Relaxed crystal structures

LuIrBi (F-43m), relaxed in r2SCAN+rVV10:
{"group": "F-43m", "cell": {"a": 6.548}, "sites": [["Lu", "4a", 0, 0, 0], ["Ir", "4c", 0.25, 0.25, 0.25], ["Bi", "4b", 0.5, 0.5, 0.5]]}

LaRhBi (Pnma), relaxed in r2SCAN+rVV10:
{"group": "Pnma", "cell": {"a": 7.579, "b": 4.804, "c": 8.02}, "sites": [["La", "4c", 0.0184, 0.25, 0.6963], ["Rh", "4c", 0.2935, 0.25, 0.4205], ["Bi", "4c", 0.181, 0.25, 0.0902]]}

LaIrAs (I41md), relaxed in r2SCAN+rVV10:
{"group": "I4_1md", "cell": {"a": 4.204, "c": 14.88}, "sites": [["La", "4a", 0, 0, 0], ["Ir", "4a", 0, 0, 0.5859], ["As", "4a", 0, 0, 0.4205]]}

ScIrBi (I4mm), relaxed in r2SCAN+rVV10:
{"group": "I4mm", "cell": {"a": 3.175, "c": 26.338}, "sites": [["Bi", "2a", 0, 0, 0], ["Sc", "2a", 0, 0, 0.594], ["Ir", "2a", 0, 0, 0.1555], ["Sc", "2a", 0, 0, 0.7196], ["Ir", "2a", 0, 0, 0.2822], ["Bi", "2a", 0, 0, 0.8522]]}

ScIrBi (Cmcm), relaxed in r2SCAN+rVV10:
{"group": "Cmcm", "cell": {"a": 3.202, "b": 18.532, "c": 4.516}, "sites": [["Sc", "4c", 0, 0.0663, 0.25], ["Ir", "4c", 0, 0.4436, 0.25], ["Bi", "4c", 0, 0.8151, 0.25]]}

LaRhAs (P4/nmm), relaxed in r2SCAN+rVV10:
{"group": "P4/nmm", "origin": 2, "cell": {"a": 4.273, "c": 7.037}, "sites": [["Rh", "2a", 0.75, 0.25, 0], ["As", "2c", 0.25, 0.25, 0.2157], ["La", "2c", 0.25, 0.25, 0.688]]}

ScIrAs (P4/nmm), relaxed in r2SCAN+rVV10:
{"group": "P4/nmm", "origin": 2, "cell": {"a": 3.878, "c": 21.342}, "sites": [["Ir", "2c", 0.25, 0.25, 0.0047], ["Ir", "4f", 0.75, 0.25, 0.0896], ["As", "2c", 0.25, 0.25, 0.1724], ["Sc", "2c", 0.25, 0.25, 0.3099], ["As", "2c", 0.25, 0.25, 0.4357], ["Sc", "2c", 0.25, 0.25, 0.5625], ["As", "2c", 0.25, 0.25, 0.69], ["Sc", "2c", 0.25, 0.25, 0.8133]]}

ScIrBi (I4mm), relaxed in r2SCAN+rVV10:
{"group": "I4mm", "cell": {"a": 3.2, "c": 64.448}, "sites": [["Bi", "2a", 0, 0, 0], ["Sc", "2a", 0, 0, 0.5373], ["Ir", "2a", 0, 0, 0.0623], ["Sc", "2a", 0, 0, 0.5881], ["Ir", "2a", 0, 0, 0.1132], ["Sc", "2a", 0, 0, 0.6383], ["Ir", "2a", 0, 0, 0.1633], ["Sc", "2a", 0, 0, 0.6883], ["Ir", "2a", 0, 0, 0.2131], ["Sc", "2a", 0, 0, 0.7383], ["Ir", "2a", 0, 0, 0.2631], ["Bi", "2a", 0, 0, 0.7915], ["Bi", "2a", 0, 0, 0.8472], ["Bi", "2a", 0, 0, 0.8969], ["Bi", "2a", 0, 0, 0.9467]]}

LaRhSb (Pnma), relaxed in r2SCAN+rVV10:
{"group": "Pnma", "cell": {"a": 7.568, "b": 4.686, "c": 7.844}, "sites": [["La", "4c", 0.0177, 0.25, 0.6954], ["Rh", "4c", 0.306, 0.25, 0.4152], ["Sb", "4c", 0.1831, 0.25, 0.0892]]}
